Relaxed structures from a DFT study of Cl on N's site in Al7BN8 (Cm)

They can include metastable forms and reference structures, such as a clean host or a free molecule. Learned potentials proposed many of the starting structures, and made any amorphous part.

A periodic cell (Al42B6ClN47, charge -4), relaxed in r2SCAN:
96
Lattice="9.7657 0 0.0055 4.8829 -9.1373 0.0027 -0.0177 0 -10.5579" pbc="T T T"
Al 14.585 -9.136 -10.535
Al 9.735 -6.121 -10.538
N 12.842 -6.111 -10.51
Al 4.937 -6.043 -10.545
Al 9.82 -3.091 -10.542
Al 4.853 -3.013 -10.542
N 7.959 -3.024 -10.515
Al 7.306 -7.668 -9.758
Al 2.425 -1.469 -9.761
N 5.442 -7.574 -9.728
N 10.436 -7.613 -9.668
N 10.326 -1.56 -9.723
N 5.551 -1.52 -9.671
Al 12.329 -7.701 -9.591
N 10.336 -4.611 -9.614
Al 12.218 -4.625 -9.608
N 5.453 -4.522 -9.617
Al 7.336 -4.51 -9.61
Al 7.443 -1.435 -9.597
N 8.09 -7.639 -8.056
N 3.207 -1.492 -8.056
B 7.397 -9.136 -7.927
Al 4.802 -7.828 -7.935
Al 9.968 -7.599 -7.871
Al 5.085 -1.532 -7.872
Al 9.679 -1.309 -7.933
Al 4.92 -4.66 -7.845
N 3.01 -4.636 -7.774
N 7.895 -4.497 -7.769
Al 9.804 -4.474 -7.842
N 12.664 -7.29 -7.715
N 7.778 -1.846 -7.724
Al 12.362 -9.136 -7.065
N 5.533 -6.245 -7.046
Al 7.39 -6.192 -7.038
N 10.552 -5.991 -6.989
B 12.193 -6.013 -6.979
N 5.665 -3.142 -6.99
B 7.309 -3.123 -6.983
Al 2.506 -2.942 -7.04
N 10.415 -2.889 -7.041
N 10.39 -9.134 -6.897
Cl 7.208 -9.135 -6.123
N 12.76 -6.035 -5.377
N 7.875 -3.099 -5.382
N 7.981 -6.151 -5.252
Al 4.885 -6.143 -5.309
Al 9.866 -6.062 -5.26
Al 4.982 -3.072 -5.261
N 3.099 -2.983 -5.255
Al 9.767 -2.992 -5.305
Al -0.004 0.001 -5.301
N 12.78 -9.136 -5.207
Al 9.819 -9.136 -5.073
Al 12.261 -7.596 -4.365
N 5.477 -4.625 -4.373
Al 7.364 -4.612 -4.36
Al 2.481 -4.523 -4.362
N 10.36 -4.509 -4.369
Al 7.379 -1.539 -4.367
N 5.472 -7.607 -4.324
N 10.425 -7.536 -4.343
N 5.543 -1.597 -4.346
N 10.356 -1.528 -4.321
Al 2.479 -1.599 -4.151
Al 7.361 -7.534 -4.147
N 8.296 -9.135 -3.854
Al 9.721 -7.627 -2.612
Al 9.801 -4.591 -2.579
Al 4.918 -4.543 -2.582
Al 4.839 -1.508 -2.614
N 12.803 -7.73 -2.547
Al 4.943 -7.615 -2.544
N 7.892 -4.61 -2.521
N 3.01 -4.526 -2.523
Al 9.827 -1.52 -2.541
N 7.922 -1.407 -2.549
N 7.842 -7.231 -2.366
N 2.959 -1.904 -2.371
Al 7.448 -9.136 -1.899
N 10.569 -9.135 -1.796
B 12.214 -9.136 -1.783
N 5.571 -9.136 -1.732
N 10.386 -6.111 -1.716
Al 12.227 -6.144 -1.686
N 5.65 -6.029 -1.718
B 2.436 -3.127 -1.652
N 10.535 -3.104 -1.714
N 5.504 -3.023 -1.72
Al 7.344 -2.992 -1.689
B 7.319 -6.008 -1.648
N 7.851 0.001 -0.319
N 8.055 -9.136 -0.125
N 7.844 -6.019 -0.096
N 2.963 -3.116 -0.099
Al 9.93 -9.135 -0.02

A periodic cell (Al42B6ClN47, charge -3, atomic moments summing to 0.4 μB), relaxed in r2SCAN:
96
Lattice="9.7657 0 0.0055 4.8829 -9.1373 0.0027 -0.0177 0 -10.5579" pbc="T T T"
Al 4.941 -6.038 -10.551
Al 4.837 -3.024 -10.551
Al 9.72 -6.11 -10.547
N 12.842 -6.079 -10.526
N 7.96 -3.056 -10.53
Al 9.824 -3.096 -10.549
Al 7.302 -7.662 -9.767
Al 2.421 -1.473 -9.771
N 5.432 -7.576 -9.729
N 10.413 -7.605 -9.67
N 10.317 -1.558 -9.726
N 5.528 -1.528 -9.673
Al 12.281 -7.608 -9.643
Al 2.447 -4.608 -9.618
N 10.334 -4.611 -9.615
N 5.451 -4.522 -9.618
Al 7.33 -4.527 -9.615
Al 7.395 -1.528 -9.649
N 8.072 -7.639 -8.058
N 3.189 -1.492 -8.058
B 7.374 -9.136 -7.92
Al 4.86 -7.834 -7.922
Al 9.941 -7.607 -7.87
Al 5.058 -1.525 -7.873
Al 9.736 -1.305 -7.924
N 12.682 -7.396 -7.771
N 3.013 -4.673 -7.78
Al 4.928 -4.658 -7.847
N 7.898 -4.462 -7.776
Al 9.812 -4.476 -7.844
N 7.795 -1.742 -7.78
N 5.538 -6.242 -7.049
Al 7.394 -6.174 -7.04
B 12.193 -6.053 -6.999
N 10.564 -6.014 -7.002
N 5.675 -3.118 -7.004
B 7.308 -3.082 -7.003
Al 2.509 -2.959 -7.042
N 10.42 -2.89 -7.044
Al 7.444 0.001 -6.968
N 10.38 -9.134 -6.883
Cl 7.195 -9.135 -6.116
N 12.761 -6.066 -5.4
N 7.877 -3.068 -5.404
Al 4.891 -9.135 -5.267
Al 4.89 -6.143 -5.311
N 7.992 -6.149 -5.263
Al 9.877 -6.07 -5.263
Al 4.994 -3.063 -5.264
N 3.109 -2.985 -5.265
Al 9.771 -2.991 -5.308
N 12.79 -9.136 -5.162
Al 9.815 -9.136 -5.05
N 5.482 -4.623 -4.387
Al 7.37 -4.605 -4.384
Al 2.488 -4.53 -4.386
N 10.366 -4.511 -4.384
N 5.472 -7.599 -4.316
Al 12.266 -7.599 -4.326
N 10.434 -7.538 -4.329
N 5.552 -1.595 -4.332
Al 7.384 -1.536 -4.328
N 10.355 -1.534 -4.315
Al 2.485 -1.605 -4.153
Al 7.367 -7.528 -4.149
N 8.298 -9.135 -3.856
Al 9.725 -7.624 -2.601
Al 9.803 -4.591 -2.593
Al 4.92 -4.543 -2.596
Al 4.843 -1.511 -2.604
N 12.805 -7.742 -2.495
Al 4.949 -7.61 -2.537
N 7.895 -4.607 -2.545
N 3.013 -4.529 -2.546
Al 9.833 -1.524 -2.534
N 7.924 -1.395 -2.498
N 7.844 -7.233 -2.367
N 2.961 -1.902 -2.371
Al 7.449 -9.136 -1.905
N 10.58 -9.135 -1.768
N 5.572 -9.135 -1.735
B 12.208 -9.136 -1.731
N 10.385 -6.104 -1.716
Al 12.222 -6.124 -1.696
N 5.654 -6.025 -1.722
B 7.313 -6.011 -1.657
B 2.43 -3.124 -1.66
N 10.538 -3.107 -1.719
N 5.503 -3.029 -1.72
Al 7.34 -3.013 -1.7
N 7.861 0.001 -0.184
N 8.042 -9.136 -0.123
N 7.837 -6.023 -0.102
N 2.955 -3.113 -0.105
Al 9.907 -9.135 -0.013
Al 14.636 -9.136 0.008

A periodic cell (Al42B6ClN47, charge -1, atomic moments summing to 0.5 μB), relaxed in r2SCAN:
96
Lattice="9.7657 0 0.0055 4.8829 -9.1373 0.0027 -0.0177 0 -10.5579" pbc="T T T"
Al 4.872 -9.129 -10.525
N 7.98 -9.103 -10.467
Al 9.647 -6.098 -10.482
N 12.888 -6.072 -10.532
Al 4.855 -3.068 -10.534
N 7.993 -3.078 -10.503
Al 9.867 -3.028 -10.472
Al 4.989 0 -10.527
Al 7.364 -7.464 -9.783
N 5.458 -7.593 -9.653
N 10.451 -7.614 -9.716
Al 12.273 -7.586 -9.685
N 5.498 -4.555 -9.627
Al 7.418 -4.641 -9.575
N 10.349 -4.579 -9.621
Al 12.21 -4.612 -9.617
N 5.451 -1.553 -9.636
Al 7.333 -1.579 -9.64
Al 2.476 -1.496 -9.564
N 10.353 -1.461 -9.522
N 8.359 -6.459 -8.527
Al 9.898 -7.42 -7.97
Al 4.831 -7.566 -7.871
Al 9.675 -4.612 -7.875
Al 4.925 -4.54 -7.858
N 12.714 -7.431 -7.807
N 3.018 -4.738 -7.786
N 7.765 -1.582 -7.784
Al 4.988 -1.504 -7.839
N 7.807 -4.166 -7.708
N 3.108 -1.654 -7.711
Al 9.688 -1.504 -7.74
Cl 7.103 -8.36 -7.481
Al 7.368 -5.863 -7.063
Al 12.213 -9.067 -6.975
N 10.302 -9.02 -7.027
N 5.514 -6.061 -7.015
B 12.198 -6.069 -7.004
N 10.63 -6.024 -6.967
N 10.338 -3.088 -6.981
N 5.638 -3.005 -6.963
B 7.261 -2.95 -6.977
Al 2.409 -3.197 -6.926
B 2.57 -0.712 -6.6
Al 4.869 -6.126 -5.291
N 7.985 -6.136 -5.325
Al 9.871 -6.106 -5.256
N 12.747 -6.125 -5.35
Al 9.711 -3.08 -5.251
N 7.825 -3.025 -5.345
Al 9.763 -0.097 -5.339
N 3.07 -3.119 -5.196
Al 4.949 -3.065 -5.232
N 3.055 -0.213 -5.22
Al 4.927 -0.026 -5.241
N 7.878 -0.018 -5.213
N 5.482 -7.685 -4.443
Al 7.366 -7.665 -4.42
N 5.469 -4.624 -4.369
Al 7.351 -4.612 -4.402
N 10.348 -7.639 -4.332
Al 12.222 -7.65 -4.326
Al 2.457 -4.604 -4.321
N 10.345 -4.574 -4.322
N 10.313 -1.584 -4.306
N 5.474 -1.54 -4.319
Al 7.338 -1.523 -4.309
Al 2.426 -1.674 -4.239
Al 4.938 -7.664 -2.623
Al 9.801 -7.605 -2.558
N 7.886 -7.539 -2.588
N 7.888 -4.683 -2.594
Al 4.915 -4.571 -2.595
N 12.785 -7.759 -2.5
Al 9.805 -4.594 -2.543
N 3.003 -4.459 -2.488
Al 4.933 -1.558 -2.549
Al 9.79 -1.524 -2.531
N 7.886 -1.411 -2.472
N 3.012 -1.696 -2.435
N 5.651 -6.11 -1.816
B 7.302 -6.064 -1.825
N 10.387 -6.102 -1.677
Al 12.228 -6.107 -1.674
B 2.432 -3.051 -1.657
N 5.519 -3.078 -1.7
Al 7.362 -3.087 -1.674
N 10.56 -3.046 -1.684
N 0.648 -0.011 -1.699
Al 2.487 -0.01 -1.677
N 5.677 -0.018 -1.729
B 7.327 -0.031 -1.696
N 7.791 -6.046 -0.384
N 2.966 -3.045 -0.069
N 7.879 -0.03 -0.113
Al 5.008 -6.062 -0.024

A periodic cell (Al105B15ClN119, charge +2), relaxed in r2SCAN:
240
Lattice="9.7746 -9.1373 5.2844 -9.7746 -9.1373 -5.2844 4.8652 -9.1373 -10.5552" pbc="T T T"
Al -5.041 -16.427 -13.315
Al 0.062 -22.864 -13.135
N -1.765 -19.632 -13.054
N -1.765 -16.919 -13.054
Al 0.062 -13.686 -13.135
N 0.825 -21.341 -12.282
B -1.844 -18.275 -12.279
N 0.672 -18.275 -12.267
N -4.231 -15.208 -12.279
Al -2.374 -15.235 -12.258
N 0.825 -15.21 -12.282
N 2.978 -21.331 -10.674
N -1.815 -18.275 -10.725
N 2.978 -15.22 -10.674
N -1.927 -12.189 -10.682
Al -4.912 -15.223 -10.555
Al -0.034 -12.189 -10.561
N 3.13 -24.377 -10.53
Al 0.13 -21.329 -10.528
Al 0.093 -18.275 -10.517
N 3.129 -18.275 -10.524
N -1.755 -15.232 -10.537
Al 0.13 -15.222 -10.528
N 3.13 -12.174 -10.53
Al 2.415 -10.69 -9.686
N 5.497 -25.901 -9.643
Al 2.484 -22.88 -9.643
N 5.488 -22.824 -9.63
N 0.628 -19.789 -9.623
Al 2.511 -19.777 -9.633
N 5.487 -19.826 -9.632
N 0.627 -16.762 -9.623
Al 2.51 -16.774 -9.633
N -4.264 -16.718 -9.621
Al -2.367 -16.719 -9.649
N 5.487 -16.724 -9.632
N -4.286 -13.738 -9.642
Al -2.405 -13.739 -9.646
N 0.603 -13.674 -9.633
Al 2.484 -13.67 -9.643
N 5.488 -13.726 -9.63
N 0.561 -10.685 -9.645
N 5.496 -10.65 -9.643
Al 4.734 -10.986 -8.03
Al 4.95 -19.776 -7.853
Al 9.832 -19.808 -7.853
Al 4.95 -16.774 -7.853
Al 9.832 -16.743 -7.853
Al -4.82 -13.69 -7.86
Al 0.053 -13.726 -7.858
Al -4.819 -10.67 -7.861
Al 0.046 -10.653 -7.858
N 3.038 -22.971 -7.794
Al 4.963 -22.795 -7.849
N 7.916 -22.732 -7.797
N 7.916 -19.927 -7.796
Al 0.076 -19.809 -7.847
N 3.038 -19.674 -7.791
N 3.038 -16.876 -7.791
Al 0.076 -16.741 -7.847
N -1.846 -16.635 -7.81
N 7.916 -16.623 -7.796
N -1.858 -13.837 -7.806
Al 4.963 -13.755 -7.848
N 7.917 -13.818 -7.797
N 3.037 -13.579 -7.794
N -6.736 -10.786 -7.8
N 2.935 -10.804 -7.822
N -1.863 -10.537 -7.802
N 2.935 -7.471 -7.822
N 0.654 -21.322 -6.991
Al 2.493 -21.316 -6.975
N 5.705 -21.302 -7.003
B 7.331 -21.312 -6.987
N 10.42 -21.317 -6.984
N 0.822 -18.275 -7.013
B 2.453 -18.275 -6.989
N 5.537 -18.275 -6.989
Al 7.373 -18.275 -6.982
N 10.578 -18.275 -7.009
N -4.062 -15.216 -7.008
B -2.433 -15.222 -6.996
N 0.655 -15.228 -6.991
Al 2.493 -15.235 -6.975
N 5.705 -15.248 -7.003
B 7.331 -15.238 -6.987
N 10.42 -15.234 -6.984
B -7.314 -12.177 -7.011
N -4.234 -12.183 -6.999
Al -2.396 -12.186 -6.988
N 0.792 -12.197 -7.008
B 2.396 -12.213 -6.984
N 5.545 -12.205 -6.995
Al 7.401 -12.178 -6.974
N -4.071 -9.137 -7.02
B -2.444 -9.137 -7.005
N 0.632 -9.137 -6.995
Al 2.458 -9.138 -6.984
Cl 5.518 -9.137 -7.036
N 2.976 -18.275 -5.396
N 12.73 -18.275 -5.388
N -1.906 -15.233 -5.404
N 7.848 -15.224 -5.397
N -6.787 -12.179 -5.393
N 2.963 -12.176 -5.405
N -1.913 -9.137 -5.406
N 2.963 -6.098 -5.405
N 3.132 -21.323 -5.252
Al 0.128 -18.275 -5.256
Al 4.875 -18.275 -5.273
N 7.992 -18.275 -5.255
Al 9.854 -18.275 -5.262
Al 14.627 -18.275 -5.273
Al -0.007 -15.232 -5.275
N 3.132 -15.227 -5.252
Al 9.74 -15.224 -5.277
Al -4.883 -12.188 -5.284
N -1.763 -12.194 -5.262
Al 0.101 -12.196 -5.255
Al 4.863 -12.19 -5.271
N 8.02 -12.181 -5.253
N -6.63 -9.138 -5.255
Al -4.743 -9.138 -5.265
Al -0.024 -9.137 -5.279
Al 0.101 -6.079 -5.255
Al 5.006 -21.315 -5.246
Al 5.007 -15.234 -5.246
N 3.041 -9.137 -5.226
Al 4.821 -9.137 -4.927
N 0.613 -19.822 -4.358
Al 2.494 -19.828 -4.364
N 5.488 -19.772 -4.352
Al 7.366 -19.766 -4.362
Al -2.39 -16.786 -4.368
N 5.488 -16.777 -4.352
Al 7.366 -16.784 -4.362
N 0.613 -16.728 -4.358
Al 2.494 -16.721 -4.364
N 10.335 -16.728 -4.361
Al 12.189 -16.723 -4.402
N -4.271 -13.68 -4.355
Al -2.391 -13.681 -4.367
N 0.612 -13.733 -4.36
Al 2.488 -13.745 -4.361
N 5.489 -13.674 -4.358
Al 7.37 -13.674 -4.362
N -4.255 -10.688 -4.373
Al -2.374 -10.695 -4.381
Al 7.408 -10.693 -4.365
Al -7.246 -10.625 -4.37
N 0.573 -10.643 -4.354
Al -7.245 -7.651 -4.369
N -4.256 -7.587 -4.373
Al -2.374 -7.579 -4.381
N 0.573 -7.631 -4.354
N 0.611 -4.542 -4.36
Al 2.488 -4.529 -4.361
N 10.378 -13.739 -4.348
Al 2.43 -10.655 -4.347
N 5.51 -10.694 -4.336
Al 2.43 -7.619 -4.347
Al 0.074 -16.769 -2.585
Al 9.821 -16.759 -2.573
Al 4.956 -16.741 -2.576
Al 0.077 -13.692 -2.587
Al 4.955 -13.722 -2.576
Al 9.827 -13.686 -2.574
Al -4.697 -10.678 -2.591
Al 0.062 -10.676 -2.57
Al -4.697 -7.598 -2.591
Al 0.062 -7.599 -2.571
Al 0.077 -4.583 -2.587
N -1.844 -16.88 -2.521
N 7.912 -16.876 -2.517
N 3.039 -16.627 -2.516
N 3.041 -13.833 -2.518
N -1.836 -13.585 -2.52
N 7.916 -13.575 -2.521
N -1.851 -10.791 -2.521
N 7.928 -10.777 -2.526
Al 4.964 -10.676 -2.534
N 3.045 -10.54 -2.527
N 3.045 -7.735 -2.527
Al 4.964 -7.598 -2.534
N -1.851 -7.484 -2.521
N -1.836 -4.69 -2.52
N 3.041 -4.442 -2.518
N 0.833 -15.229 -1.754
N 0.832 -3.046 -1.754
N 0.661 -18.275 -1.705
Al 2.504 -18.275 -1.703
Al -2.379 -15.23 -1.708
B 2.461 -15.235 -1.727
N 5.54 -15.229 -1.715
Al 7.379 -15.226 -1.703
N 10.566 -15.216 -1.723
B 12.17 -15.2 -1.7
B -2.413 -12.201 -1.712
N 0.664 -12.185 -1.715
Al 2.504 -12.189 -1.698
N 5.712 -12.195 -1.723
B 7.342 -12.19 -1.712
Al -2.347 -9.138 -1.699
N 0.822 -9.138 -1.739
B 2.452 -9.137 -1.714
N 5.545 -9.137 -1.716
Al 7.391 -9.137 -1.695
B -2.413 -6.074 -1.712
N 0.664 -6.09 -1.715
Al 2.503 -6.086 -1.698
Al -2.379 -3.045 -1.708
N 2.988 -15.234 -0.108
N 7.868 -12.179 -0.119
N 2.983 -9.138 -0.125
Al 0.147 -15.21 -0.022
Al 4.892 -15.224 0.001
N 8.011 -15.218 0.022
Al 0.009 -12.184 0.002
N 3.143 -12.184 0.025
Al 5.02 -12.187 0.035
Al 9.767 -12.18 0.009
Al 0.146 -9.138 0.027
Al 4.884 -9.138 0.008
N 8.025 -9.137 0.027
Al 0.008 -6.092 0.002
N 3.143 -6.092 0.025
Al 5.02 -6.089 0.035
Al 0.146 -3.066 -0.022
Al 2.51 -13.674 0.914
N 5.503 -13.733 0.93
Al 7.383 -13.731 0.918
Al 2.504 -10.694 0.915
N 5.503 -10.635 0.923
Al 7.384 -10.626 0.916
Al 2.504 -7.582 0.915
N 5.503 -7.641 0.923
Al 2.51 -4.603 0.914
Al 9.849 -10.644 2.699
N 7.931 -10.533 2.763
B 7.341 -9.138 3.552

A periodic cell (Al105B15ClN119), relaxed in r2SCAN:
240
Lattice="9.7746 -9.1373 5.2844 -9.7746 -9.1373 -5.2844 4.8652 -9.1373 -10.5552" pbc="T T T"
Al -5.114 -16.548 -13.328
Al 0.063 -22.862 -13.141
N -1.737 -19.634 -13.064
N -1.737 -16.915 -13.063
Al 0.063 -13.688 -13.142
N 0.837 -21.342 -12.293
B -1.855 -18.275 -12.285
N 0.696 -18.275 -12.277
N -4.254 -15.253 -12.314
Al -2.396 -15.249 -12.278
N 0.837 -15.208 -12.293
N 2.984 -21.338 -10.686
N -1.78 -18.274 -10.716
N 2.984 -15.211 -10.686
N -1.908 -12.186 -10.694
Al -4.92 -15.22 -10.581
N -1.752 -15.233 -10.557
Al -0.003 -12.174 -10.563
N 3.129 -24.415 -10.517
Al 0.136 -21.329 -10.543
Al 0.114 -18.275 -10.528
N 3.138 -18.275 -10.534
Al 0.136 -15.22 -10.543
N 3.128 -12.134 -10.517
Al 4.781 -9.137 -10.491
N 5.528 -25.884 -9.651
Al -2.364 -16.72 -9.666
N -4.275 -13.735 -9.659
Al -2.396 -13.738 -9.667
N 0.591 -10.676 -9.656
N 5.528 -10.666 -9.651
Al 2.492 -22.902 -9.639
N 5.493 -22.82 -9.642
N 0.643 -19.791 -9.634
Al 2.524 -19.782 -9.642
N 5.489 -19.825 -9.644
N 0.643 -16.757 -9.634
Al 2.524 -16.767 -9.642
N -4.261 -16.717 -9.635
N 5.489 -16.724 -9.643
N 0.604 -13.678 -9.641
N 5.493 -13.729 -9.642
Al 2.491 -13.647 -9.639
Al 2.482 -10.565 -9.625
Al 4.66 -10.864 -8.044
Al 4.951 -22.823 -7.86
Al 0.076 -19.8 -7.862
Al 4.961 -19.781 -7.86
Al 4.961 -16.768 -7.86
Al 0.076 -16.749 -7.862
Al -4.812 -13.683 -7.877
Al 0.051 -13.748 -7.865
Al 4.951 -13.726 -7.859
Al -4.808 -10.665 -7.868
Al 0.1 -10.663 -7.865
N 3.034 -22.886 -7.799
N 7.918 -22.741 -7.808
N 7.912 -19.932 -7.813
N 3.048 -19.654 -7.797
N 3.048 -16.894 -7.798
N -1.843 -16.637 -7.83
N 7.912 -16.617 -7.813
N -1.862 -13.845 -7.822
N 7.918 -13.808 -7.807
N 3.034 -13.663 -7.799
N -6.728 -10.777 -7.799
N -1.835 -10.537 -7.811
N 2.872 -11.029 -7.717
N 2.872 -7.245 -7.717
Al 2.554 -9.137 -7.188
N 10.547 -18.275 -7.069
N 0.652 -21.299 -6.993
Al 2.493 -21.281 -6.976
N 5.711 -21.313 -7.013
B 7.333 -21.317 -6.995
N 10.422 -21.315 -7
N 0.828 -18.275 -7.022
B 2.469 -18.274 -7.006
N 5.55 -18.274 -6.998
Al 7.389 -18.274 -6.992
N 0.652 -15.25 -6.993
Al 2.493 -15.268 -6.976
N -4.065 -15.214 -7.026
B -2.432 -15.211 -7.016
N 5.711 -15.236 -7.013
B 7.334 -15.232 -6.995
N 10.422 -15.234 -7
B 2.385 -12.276 -6.978
B -7.306 -12.171 -7.009
N -4.218 -12.18 -7.011
Al -2.375 -12.183 -6.997
N 0.757 -12.248 -6.996
N 5.521 -12.158 -7.029
Al 7.378 -12.163 -6.993
N -4.051 -9.137 -7.029
B -2.415 -9.137 -7.019
N 0.683 -9.137 -7.026
Cl 5.661 -9.137 -7.007
N 12.685 -18.275 -5.613
N 2.992 -18.274 -5.4
N -1.907 -15.227 -5.431
N 7.867 -15.225 -5.41
N -6.764 -12.177 -5.399
N 2.959 -12.23 -5.358
N -1.884 -9.137 -5.423
N 2.96 -6.044 -5.359
Al 5.011 -21.313 -5.257
Al 0.13 -18.274 -5.265
Al 4.892 -18.274 -5.279
N 8.015 -18.274 -5.27
Al 9.896 -18.274 -5.285
Al -0.007 -15.244 -5.278
Al 5.011 -15.236 -5.257
Al 9.772 -15.237 -5.279
Al -4.866 -12.185 -5.293
N -1.762 -12.2 -5.262
Al 0.104 -12.213 -5.254
Al 4.855 -12.191 -5.297
N 8.023 -12.178 -5.273
N -6.608 -9.138 -5.257
Al -4.729 -9.138 -5.274
Al 0.018 -9.136 -5.319
N 3.054 -9.137 -5.306
Al 0.104 -6.061 -5.253
N 3.135 -21.301 -5.25
N 3.135 -15.247 -5.25
Al 4.822 -9.137 -4.96
N 0.62 -19.812 -4.359
Al 2.498 -19.815 -4.36
N 5.509 -19.772 -4.359
Al 7.395 -19.763 -4.37
Al -2.394 -16.778 -4.407
N 5.509 -16.777 -4.359
Al 7.395 -16.786 -4.369
N 0.62 -16.737 -4.358
Al 2.498 -16.733 -4.36
N 10.366 -16.735 -4.371
N 0.604 -13.752 -4.352
N -4.267 -13.682 -4.363
Al -2.387 -13.686 -4.367
N 5.499 -13.676 -4.375
Al 7.378 -13.673 -4.383
N 10.379 -13.734 -4.356
N -4.232 -10.686 -4.383
Al -2.351 -10.689 -4.391
Al 2.446 -10.654 -4.404
N 5.514 -10.694 -4.351
Al 7.411 -10.691 -4.382
Al -7.242 -10.624 -4.376
N 0.583 -10.646 -4.376
Al -7.241 -7.652 -4.375
N -4.232 -7.589 -4.383
Al -2.352 -7.585 -4.391
N 0.583 -7.628 -4.375
Al 2.446 -7.62 -4.404
N 0.605 -4.522 -4.351
Al 12.256 -16.848 -4.34
Al 2.485 -13.769 -4.348
Al 2.486 -4.505 -4.349
N -1.847 -16.857 -2.594
Al 0.068 -16.777 -2.58
Al 4.967 -16.746 -2.583
Al 9.874 -16.748 -2.58
Al 0.077 -13.706 -2.58
Al 4.963 -13.729 -2.593
Al 9.825 -13.664 -2.581
Al -4.682 -10.676 -2.601
Al 0.08 -10.678 -2.592
Al 4.962 -10.675 -2.558
N 3.043 -10.537 -2.553
N 3.043 -7.737 -2.552
Al -4.682 -7.599 -2.6
Al 0.08 -7.597 -2.591
Al 4.962 -7.599 -2.557
Al 0.076 -4.569 -2.58
N 7.94 -16.874 -2.526
N 3.047 -16.635 -2.514
N 3.048 -13.848 -2.515
N -1.836 -13.594 -2.517
N 7.912 -13.567 -2.537
N -1.832 -10.79 -2.532
N 7.931 -10.774 -2.546
N -1.832 -7.485 -2.532
N -1.836 -4.681 -2.517
N 3.048 -4.426 -2.515
N 0.829 -9.137 -1.754
N 0.646 -18.274 -1.678
Al 2.486 -18.275 -1.688
Al -2.374 -15.258 -1.699
N 0.838 -15.234 -1.75
B 2.469 -15.241 -1.724
N 5.557 -15.232 -1.727
Al 7.4 -15.229 -1.712
N 10.532 -15.164 -1.711
B 12.16 -15.136 -1.693
B -2.403 -12.215 -1.716
N 0.67 -12.187 -1.728
Al 2.508 -12.191 -1.719
N 5.71 -12.197 -1.742
B 7.342 -12.2 -1.732
Al -2.327 -9.137 -1.713
B 2.457 -9.137 -1.741
N 5.542 -9.137 -1.734
Al 7.389 -9.137 -1.722
B -2.403 -6.06 -1.716
N 0.67 -6.088 -1.727
Al 2.508 -6.083 -1.718
Al -2.374 -3.017 -1.699
N 0.838 -3.04 -1.75
N 3.011 -15.235 -0.114
N 7.868 -12.185 -0.147
N 2.981 -9.137 -0.141
Al 0.142 -15.223 -0.011
Al 4.909 -15.227 -0.008
N 8.013 -15.212 0.023
Al 0.013 -12.189 -0.01
N 3.142 -12.188 0.009
Al 5.017 -12.193 0.014
Al 9.768 -12.168 0.006
Al 0.152 -9.137 0.012
Al 4.881 -9.137 -0.01
N 8.026 -9.137 -0.004
Al 0.013 -6.085 -0.009
N 3.141 -6.087 0.009
Al 5.017 -6.082 0.015
Al 0.141 -3.052 -0.012
Al 2.51 -13.681 0.903
N 5.508 -13.73 0.921
Al 7.388 -13.726 0.918
Al 2.505 -10.697 0.899
N 5.497 -10.639 0.893
Al 7.38 -10.633 0.877
Al 2.505 -7.578 0.899
N 5.497 -7.635 0.894
Al 2.51 -4.594 0.903
Al 4.963 -10.676 2.676
N 7.927 -10.555 2.69
Al 9.842 -10.634 2.704
Al 4.963 -7.599 2.676
B 7.335 -9.137 3.477
